Relaxed structures from a DFT study of a Si dangling bond (backed by two Si and one Ge, a model of the Pb1 centre) near the interface of SiO2 on Si0.5Ge0.5(001) strained to Si

They can include metastable forms and reference structures, such as a clean host or a free molecule. Learned potentials proposed many of the starting structures, and made any amorphous part.

A reaction's end (Ge44H6O69Si89), relaxed in r2SCAN:
208
Lattice="10.8886 0 0 0 10.8886 0 0.5626 0.159 30.5215" pbc="T T T"
O 2.865 8.159 0.133
O 8.38 2.669 0.249
Si 4.398 4.146 0.626
Si 1.693 7.084 0.583
Si 3.936 9.32 0.622
Si 1.318 1.239 0.704
Si 9.14 9.103 0.74
Si 7.284 1.543 0.758
Si 9.449 3.782 0.837
Si 7.501 7.348 0.753
Si 2.8 5.394 1.863
Ge 5.621 8.228 1.937
Ge 5.722 2.8 2.045
Si 8.313 5.496 1.991
Ge 0.14 8.232 1.958
Si 2.812 10.877 2
Si 8.279 10.82 2.111
Ge 0.106 2.632 2.173
Ge 4.206 6.763 3.3
Ge 4.218 1.389 3.354
Si 1.534 4.083 3.39
Ge 9.713 6.793 3.422
Si 1.49 9.553 3.427
Si 7.023 4.16 3.469
Si 6.879 9.553 3.478
Ge 9.62 1.263 3.554
Si 2.878 8.175 4.737
Si 2.889 2.767 4.784
Ge 0.173 5.398 4.844
Ge 5.557 5.434 4.827
Si 8.307 8.194 4.788
Si 8.323 2.764 4.851
Ge 0.146 10.81 4.926
Ge 5.533 10.899 4.864
Ge 1.549 1.387 6.22
Ge 6.964 1.394 6.244
Si 4.196 4.084 6.233
Ge 1.571 6.816 6.209
Ge 6.975 6.827 6.217
Si 4.156 9.512 6.213
Si 9.667 4.07 6.25
Si 9.612 9.486 6.268
Si 2.872 5.423 7.639
Si 8.302 5.409 7.61
Ge 0.151 8.17 7.634
Ge 5.579 8.217 7.629
Si 2.841 10.857 7.619
Si 8.29 10.866 7.641
Ge 0.164 2.752 7.662
Ge 5.585 2.772 7.653
Ge 4.182 1.356 9.013
Si 6.986 4.099 9.05
Ge 9.652 6.765 9.021
Si 1.511 9.533 9.036
Ge 9.632 1.359 9.055
Si 1.556 4.083 9.057
Ge 4.206 6.813 9.055
Si 6.95 9.549 9.054
Ge 11.036 5.39 10.449
Si 2.858 8.221 10.443
Si 8.307 8.165 10.388
Ge 5.551 10.891 10.449
Si 2.897 2.746 10.45
Si 8.297 2.756 10.466
Ge 5.603 5.417 10.464
Ge 11.032 10.861 10.458
Ge 1.55 6.788 11.836
Si 9.588 9.511 11.788
Ge 1.568 1.357 11.853
Ge 6.898 1.414 11.877
Si 4.232 4.075 11.873
Si 9.677 4.055 11.867
Ge 7 6.82 11.865
Si 4.17 9.572 11.863
Si 2.923 5.43 13.247
Ge 5.579 8.242 13.213
Ge 11.005 8.195 13.173
Si 8.208 10.814 13.159
Ge 11.059 2.707 13.258
Si 8.309 5.361 13.264
Si 2.877 10.897 13.334
Ge 5.563 2.802 13.403
Ge 9.584 1.242 14.496
Si 1.61 4.061 14.603
Ge 4.288 6.827 14.644
Ge 9.459 6.978 14.576
Si 1.482 9.466 14.597
Si 6.878 9.585 14.667
Si 7.059 4.104 14.79
Ge 4.156 1.411 14.859
H 10.424 6.363 15.78
Si 10.941 10.764 15.868
Si 8.492 2.686 16.02
Si 2.808 8.134 15.977
Ge 5.847 5.68 16.137
Si 8.203 8.304 16.109
Si 2.983 3.013 16.245
Ge 5.614 10.916 16.207
Ge 0.389 5.049 16.346
O 1 1.016 16.552
Si 7.356 1.192 17.424
Si 4.264 4.579 17.388
Si 3.977 9.589 17.362
Si 9.467 9.774 17.381
Si 1.893 6.546 17.454
Si 9.852 3.707 17.644
Si 0.667 2.102 17.737
O 2.174 2.772 17.703
Ge 6.953 7.162 17.802
O 8.429 10.931 17.93
O 3.178 5.675 17.98
H 3.034 10.533 18.029
O 6.851 2.003 18.749
O 5.037 3.924 18.658
O 1.142 7.206 18.736
O 10.026 8.952 18.686
Si 5.338 8.548 18.904
O 0.355 1.156 19.033
Si 6.346 3.381 19.427
O 7.532 4.483 19.512
O 9.628 6.432 19.515
Si 10.671 7.678 19.467
Si 8.055 6.017 19.689
O 5.93 9.845 19.744
O 4.758 7.521 20.052
Si 10.942 1.235 20.614
O 5.862 3.06 20.918
O 9.351 1.172 20.985
O 11.089 8.164 20.95
O 0.681 2.616 21.142
O 4.648 0.76 21.342
O 7.778 6.361 21.27
Si 5.657 10.393 21.251
O 0.731 10.799 21.279
O 3.268 2.957 21.534
Si 4.578 7.653 21.662
Si 4.718 2.321 21.775
O 7.063 10.886 21.846
O 1.608 4.973 21.884
Si 10.968 9.458 21.913
O 3.048 7.277 22.02
Si 8.617 0.259 22.116
Si 1.783 3.351 22.053
O 4.977 9.171 22.082
O 9.384 9.722 22.164
O 5.524 6.631 22.471
Si 7.031 6.102 22.69
Si 2.334 6.07 22.825
O 7.02 4.538 23.138
O 5.213 2.525 23.307
O 0.816 9.168 23.314
O 8.748 0.989 23.545
O 1.493 2.843 23.558
O 3.474 5.238 23.619
O 1.334 6.676 23.934
O 7.686 6.961 23.899
Si 6.225 3.504 24.114
H 1.968 3.232 24.3
Si 0.668 8.047 24.466
O 10.014 7.744 24.743
Si 8.11 1.214 25.003
O 7.222 2.568 24.975
O 5.369 4.392 25.166
Si 3.936 5.124 25.152
Si 8.586 7.216 25.217
O 7.214 10.801 25.419
O 2.777 4.198 25.819
O 4.042 6.584 25.825
O 1.351 8.569 25.818
O 9.343 1.436 26.026
O 8.741 5.811 26.027
O 7.972 8.363 26.193
O 5.452 8.836 26.199
H 2.802 10.585 26.322
Si 6.898 9.557 26.418
O 0.784 2.681 26.66
Si 4.559 7.672 26.909
Si 2.146 9.425 26.934
Si 10.18 2.234 27.146
Si 2.059 3.561 27.116
O 9.387 3.612 27.496
Si 8.991 5.189 27.501
O 3.274 8.417 27.56
O 3.143 2.617 27.852
O 5.304 4.168 27.919
O 6.929 10.177 27.922
O 5.433 6.848 28.009
O 1.646 4.778 28.087
O 1.109 9.954 28.064
O 5.411 1.465 28.247
O 10.204 6.038 28.197
O 7.624 5.355 28.343
O 10.372 1.191 28.379
Si 4.595 2.832 28.521
Si 6.038 5.461 28.594
Si 6.177 0.24 28.993
Si 0.603 5.537 29.054
Si 11.034 10.766 29.077
O 9.918 9.749 29.684
O 1.421 6.732 29.776
H 7.762 7.28 29.843
O 5.109 10.226 29.817
O 7.263 0.92 29.972
O 4.451 3.13 30.11
O 10.932 4.474 30.125
H 2.449 2.296 30.224
O 5.758 5.398 30.198
O 0.961 0.327 30.395

A reaction's end (Ge44H6O69Si89), relaxed in HSE06:
208
Lattice="10.8886 0 0 0 10.8886 0 0.5626 0.159 30.5215" pbc="T T T"
O 2.873 8.148 0.154
O 8.376 2.666 0.273
Si 4.405 4.151 0.634
Si 1.702 7.075 0.6
Si 3.941 9.31 0.641
Si 1.325 1.22 0.712
Si 7.284 1.537 0.773
Si 7.514 7.343 0.78
Si 9.149 9.102 0.755
Si 9.446 3.777 0.856
Si 2.812 5.394 1.88
Si 8.315 5.488 2.014
Ge 0.144 8.222 1.972
Ge 5.629 8.221 1.954
Si 2.807 10.858 2.017
Ge 5.717 2.792 2.054
Si 8.281 10.815 2.123
Ge 0.115 2.622 2.178
Ge 4.211 6.761 3.318
Ge 4.214 1.38 3.363
Si 1.542 4.077 3.397
Ge 9.716 6.787 3.439
Si 1.491 9.54 3.444
Si 7.019 4.153 3.481
Si 6.884 9.548 3.491
Ge 9.624 1.259 3.563
Si 2.89 2.761 4.794
Ge 5.558 5.428 4.84
Si 2.88 8.169 4.752
Si 8.309 8.189 4.799
Si 8.323 2.76 4.857
Ge 0.178 5.388 4.854
Ge 0.145 10.802 4.936
Ge 5.532 10.894 4.873
Ge 1.551 1.378 6.228
Ge 6.965 1.389 6.25
Si 4.193 4.079 6.242
Ge 1.573 6.808 6.22
Ge 6.977 6.82 6.227
Si 4.156 9.507 6.222
Si 9.665 4.062 6.258
Si 9.61 9.48 6.278
Si 2.872 5.416 7.647
Si 8.304 5.402 7.619
Ge 0.15 8.164 7.641
Ge 5.578 8.21 7.635
Si 2.841 10.848 7.628
Si 8.29 10.861 7.646
Ge 0.16 2.739 7.666
Ge 5.587 2.77 7.657
Ge 4.181 1.355 9.014
Ge 9.65 6.762 9.031
Si 1.511 9.525 9.045
Ge 9.633 1.347 9.066
Si 1.548 4.078 9.055
Si 6.987 4.093 9.058
Ge 4.204 6.807 9.062
Si 6.95 9.546 9.054
Si 2.888 2.743 10.443
Si 2.852 8.209 10.45
Si 8.3 8.168 10.391
Ge 5.553 10.89 10.447
Si 8.304 2.754 10.47
Ge 5.606 5.416 10.469
Ge 11.035 5.381 10.453
Ge 11.025 10.839 10.473
Ge 1.563 1.354 11.849
Ge 1.54 6.78 11.846
Si 9.595 9.479 11.811
Ge 6.913 1.403 11.876
Si 4.221 4.069 11.86
Si 9.66 4.066 11.879
Ge 7.007 6.815 11.865
Si 4.165 9.572 11.852
Si 2.913 5.411 13.247
Ge 10.956 8.12 13.208
Ge 5.581 8.245 13.191
Si 8.22 10.799 13.167
Ge 11.068 2.726 13.253
Si 8.34 5.414 13.279
Si 2.865 10.886 13.319
Ge 5.556 2.794 13.37
Ge 9.607 1.245 14.492
Si 1.592 4.074 14.638
Ge 4.267 6.849 14.619
Si 1.46 9.446 14.555
Si 7.017 4.15 14.733
Si 6.91 9.538 14.663
Ge 4.168 1.392 14.821
Ge 9.636 6.78 14.753
Si 8.371 2.657 15.945
Si 10.933 10.72 15.856
Si 2.804 8.166 15.962
Ge 11.13 5.384 16.07
Ge 5.818 5.712 16.114
Si 8.251 8.231 16.071
Si 3.012 2.994 16.208
Ge 5.615 10.881 16.172
O 1.07 0.873 16.59
Si 10.075 3.609 17.218
Si 4.229 4.597 17.343
Si 9.429 9.747 17.348
Si 7.318 1.167 17.404
Si 1.83 6.573 17.379
Si 3.98 9.594 17.358
Si 0.796 2.007 17.711
O 2.287 2.658 17.693
Ge 6.942 7.179 17.777
O 3.068 5.631 17.892
O 8.413 10.929 17.89
H 3.063 10.547 18.041
O 5.021 3.967 18.617
H 9.635 4.016 18.564
O 6.817 2.016 18.703
O 1.105 7.198 18.694
O 9.994 8.947 18.664
Si 5.34 8.555 18.897
O 11.211 1.24 19.052
Si 6.327 3.403 19.372
O 7.548 4.476 19.416
Si 10.64 7.668 19.427
O 9.6 6.415 19.47
Si 8.021 6.023 19.655
O 5.935 9.851 19.732
O 4.771 7.532 20.054
Si 10.932 1.256 20.637
O 5.851 3.105 20.87
O 11.06 8.155 20.909
O 9.346 1.198 21.01
O 0.682 2.619 21.184
O 7.757 6.318 21.242
Si 5.65 10.414 21.227
O 0.711 10.791 21.241
O 4.657 0.792 21.288
O 3.269 2.974 21.521
Si 4.725 2.346 21.735
Si 4.586 7.679 21.66
O 7.052 10.901 21.834
O 1.61 4.976 21.919
Si 10.943 9.448 21.868
O 3.065 7.273 22.014
Si 8.606 0.257 22.112
Si 1.796 3.357 22.076
O 4.948 9.21 22.061
O 9.363 9.717 22.112
O 5.555 6.698 22.491
Si 7.044 6.116 22.687
Si 2.346 6.084 22.837
O 6.996 4.56 23.148
O 5.229 2.529 23.262
O 0.785 9.168 23.269
O 8.747 0.942 23.559
O 1.537 2.831 23.576
O 3.485 5.258 23.633
O 1.351 6.709 23.935
O 7.76 6.957 23.87
Si 6.217 3.499 24.102
H 1.979 3.245 24.321
Si 0.684 8.082 24.454
O 10.047 7.768 24.796
O 7.223 2.56 24.941
Si 8.106 1.208 25.006
O 5.344 4.345 25.17
Si 3.933 5.115 25.165
Si 8.611 7.226 25.219
O 7.202 10.811 25.445
O 2.755 4.211 25.824
O 4.069 6.565 25.845
O 1.405 8.654 25.761
O 9.338 1.451 26.02
O 8.756 5.827 26.035
O 7.961 8.37 26.173
O 5.449 8.831 26.221
Si 6.891 9.558 26.431
H 2.856 10.622 26.399
O 0.788 2.674 26.676
Si 4.561 7.662 26.927
Si 2.166 9.447 26.942
Si 10.178 2.233 27.147
Si 2.058 3.56 27.127
O 9.393 3.616 27.492
Si 9.003 5.194 27.504
O 3.264 8.4 27.556
O 3.16 2.627 27.844
O 5.333 4.161 27.931
O 6.919 10.173 27.936
O 5.431 6.842 28.029
O 1.643 4.76 28.109
O 1.096 9.942 28.053
O 10.218 6.032 28.203
O 5.408 1.463 28.278
O 7.635 5.368 28.34
O 10.362 1.175 28.366
Si 4.604 2.837 28.532
Si 6.052 5.459 28.605
Si 6.176 0.235 29.014
Si 0.605 5.528 29.072
Si 11.032 10.758 29.072
O 9.927 9.745 29.701
O 1.433 6.711 29.797
O 5.115 10.222 29.843
H 7.78 7.262 29.873
O 7.265 0.913 29.987
O 4.437 3.155 30.111
O 10.916 4.48 30.142
O 5.779 5.391 30.207
H 2.496 2.27 30.251
O 0.971 0.332 30.374

A reaction's end (Ge44H6O69Si89), relaxed in HSE06:
208
Lattice="10.8886 0 0 0 10.8886 0 0.5626 0.159 30.5215" pbc="T T T"
O 2.88 8.152 0.153
O 8.383 2.669 0.273
Si 4.414 4.155 0.63
Si 1.709 7.078 0.6
Si 3.948 9.314 0.641
Si 1.331 1.225 0.709
Si 7.291 1.54 0.772
Si 7.521 7.347 0.777
Si 9.156 9.105 0.755
Si 9.453 3.78 0.858
Si 2.821 5.398 1.878
Si 8.322 5.494 2.013
Ge 0.152 8.227 1.972
Ge 5.637 8.225 1.952
Si 2.813 10.864 2.014
Ge 5.725 2.797 2.053
Si 8.289 10.819 2.122
Ge 0.124 2.626 2.177
Ge 4.219 6.766 3.315
Ge 4.221 1.385 3.362
Si 1.551 4.082 3.395
Ge 9.724 6.792 3.438
Si 1.499 9.546 3.442
Si 7.027 4.159 3.478
Si 6.891 9.553 3.489
Ge 9.632 1.264 3.561
Si 2.889 8.175 4.748
Si 2.898 2.767 4.793
Ge 5.567 5.435 4.837
Si 8.317 8.196 4.798
Si 8.335 2.769 4.853
Ge 0.187 5.394 4.852
Ge 0.154 10.809 4.933
Ge 5.54 10.899 4.872
Ge 1.557 1.386 6.227
Ge 6.975 1.4 6.242
Si 4.202 4.087 6.239
Ge 1.583 6.816 6.215
Ge 6.985 6.827 6.225
Si 4.163 9.511 6.222
Si 9.677 4.068 6.258
Si 9.619 9.488 6.276
Si 2.883 5.426 7.643
Si 8.314 5.409 7.615
Ge 0.161 8.172 7.636
Ge 5.586 8.216 7.635
Si 2.845 10.853 7.626
Si 8.301 10.876 7.639
Ge 0.172 2.749 7.672
Ge 5.597 2.776 7.652
Ge 4.19 1.361 9.004
Ge 9.661 6.77 9.024
Si 1.518 9.53 9.046
Si 6.959 9.564 9.042
Ge 9.643 1.354 9.069
Si 1.566 4.091 9.057
Si 6.996 4.1 9.052
Ge 4.213 6.812 9.065
Si 2.912 2.753 10.439
Si 8.314 8.19 10.37
Ge 5.555 10.896 10.44
Si 8.311 2.765 10.469
Ge 5.617 5.418 10.469
Ge 11.051 5.399 10.451
Si 2.861 8.218 10.453
Ge 11.032 10.844 10.478
Ge 1.582 1.363 11.835
Ge 7.016 6.848 11.835
Si 9.596 9.482 11.817
Ge 6.906 1.414 11.867
Si 4.242 4.07 11.873
Si 9.672 4.082 11.867
Ge 1.549 6.798 11.856
Si 4.173 9.583 11.856
Ge 11.084 2.732 13.231
Si 2.916 5.406 13.242
Si 8.369 5.476 13.238
Ge 10.968 8.144 13.227
Ge 5.58 8.242 13.193
Si 8.195 10.8 13.154
Si 2.879 10.903 13.323
Ge 5.586 2.801 13.399
Ge 9.609 1.232 14.446
Si 1.581 4.082 14.63
Ge 4.278 6.828 14.617
Si 1.474 9.477 14.573
Si 7.08 4.203 14.692
Si 6.92 9.52 14.671
Ge 9.673 6.774 14.769
Ge 4.157 1.418 14.852
Si 8.704 2.919 15.825
Si 2.771 8.114 15.939
Si 10.936 10.77 15.86
Ge 11.074 5.288 16.106
Ge 5.837 5.695 16.118
Si 8.27 8.218 16.079
Si 2.955 3.007 16.228
Ge 5.522 10.783 16.168
H 7.518 1.977 16.442
O 0.97 1.022 16.562
Si 4.224 4.583 17.335
Si 9.455 9.741 17.342
Si 1.794 6.526 17.364
Si 3.909 9.512 17.382
Si 7.129 0.954 17.579
Si 9.898 3.795 17.579
Si 0.658 2.141 17.717
O 2.184 2.752 17.695
Ge 6.959 7.162 17.787
O 3.083 5.644 17.877
O 8.416 10.925 17.893
H 2.999 10.493 18.037
O 5.018 3.938 18.606
O 1.104 7.187 18.684
O 10.008 8.951 18.665
O 6.806 1.992 18.759
Si 5.334 8.527 18.9
O 11.19 1.235 19.029
Si 6.302 3.402 19.408
Si 10.655 7.673 19.436
O 7.519 4.462 19.485
O 9.606 6.436 19.519
Si 8.039 6.001 19.675
O 5.901 9.862 19.711
O 4.796 7.507 20.067
Si 10.913 1.267 20.61
O 5.798 3.097 20.89
O 11.094 8.18 20.905
O 9.327 1.192 20.993
O 0.647 2.636 21.168
Si 5.64 10.402 21.228
O 0.707 10.818 21.239
O 4.642 0.774 21.313
O 7.756 6.322 21.257
O 3.229 2.942 21.565
Si 4.593 7.657 21.67
Si 4.69 2.327 21.767
O 7.053 10.881 21.81
O 1.6 4.982 21.907
Si 10.957 9.47 21.867
O 3.066 7.268 22.01
Si 8.603 0.254 22.104
Si 1.751 3.361 22.079
O 4.96 9.189 22.061
O 9.373 9.722 22.116
O 5.548 6.675 22.509
Si 7.043 6.101 22.697
Si 2.337 6.083 22.831
O 6.996 4.542 23.149
O 5.216 2.514 23.286
O 0.799 9.187 23.27
O 8.726 0.95 23.547
O 1.454 2.861 23.582
O 3.468 5.251 23.631
O 1.343 6.717 23.926
O 7.749 6.945 23.884
Si 6.211 3.492 24.11
H 1.916 3.258 24.325
Si 0.682 8.093 24.446
O 10.04 7.785 24.772
Si 8.105 1.208 25.004
O 7.215 2.557 24.956
O 5.34 4.353 25.168
Si 3.927 5.118 25.161
Si 8.616 7.227 25.218
O 7.211 10.806 25.445
O 2.754 4.215 25.827
O 4.066 6.571 25.834
O 1.395 8.649 25.764
O 9.346 1.454 26.008
O 8.78 5.83 26.033
O 7.967 8.366 26.179
O 5.455 8.831 26.219
Si 6.897 9.555 26.433
H 2.851 10.62 26.387
O 0.793 2.673 26.678
Si 4.562 7.663 26.919
Si 2.165 9.447 26.936
Si 10.181 2.233 27.141
Si 2.063 3.56 27.13
O 9.397 3.616 27.49
Si 9.012 5.196 27.502
O 3.266 8.402 27.549
O 3.167 2.627 27.844
O 5.34 4.159 27.927
O 6.925 10.172 27.937
O 5.43 6.839 28.021
O 1.65 4.758 28.115
O 1.102 9.945 28.053
O 10.225 6.032 28.207
O 5.415 1.463 28.276
O 7.64 5.373 28.331
O 10.361 1.173 28.36
Si 4.611 2.838 28.53
Si 6.057 5.46 28.598
Si 6.183 0.236 29.013
Si 0.613 5.53 29.076
Si 11.036 10.761 29.069
O 9.933 9.747 29.7
O 1.44 6.714 29.798
O 5.121 10.225 29.842
H 7.788 7.265 29.871
O 7.272 0.916 29.986
O 4.446 3.157 30.109
O 10.925 4.482 30.146
H 2.502 2.275 30.248
O 5.787 5.394 30.201
O 0.973 0.341 30.37
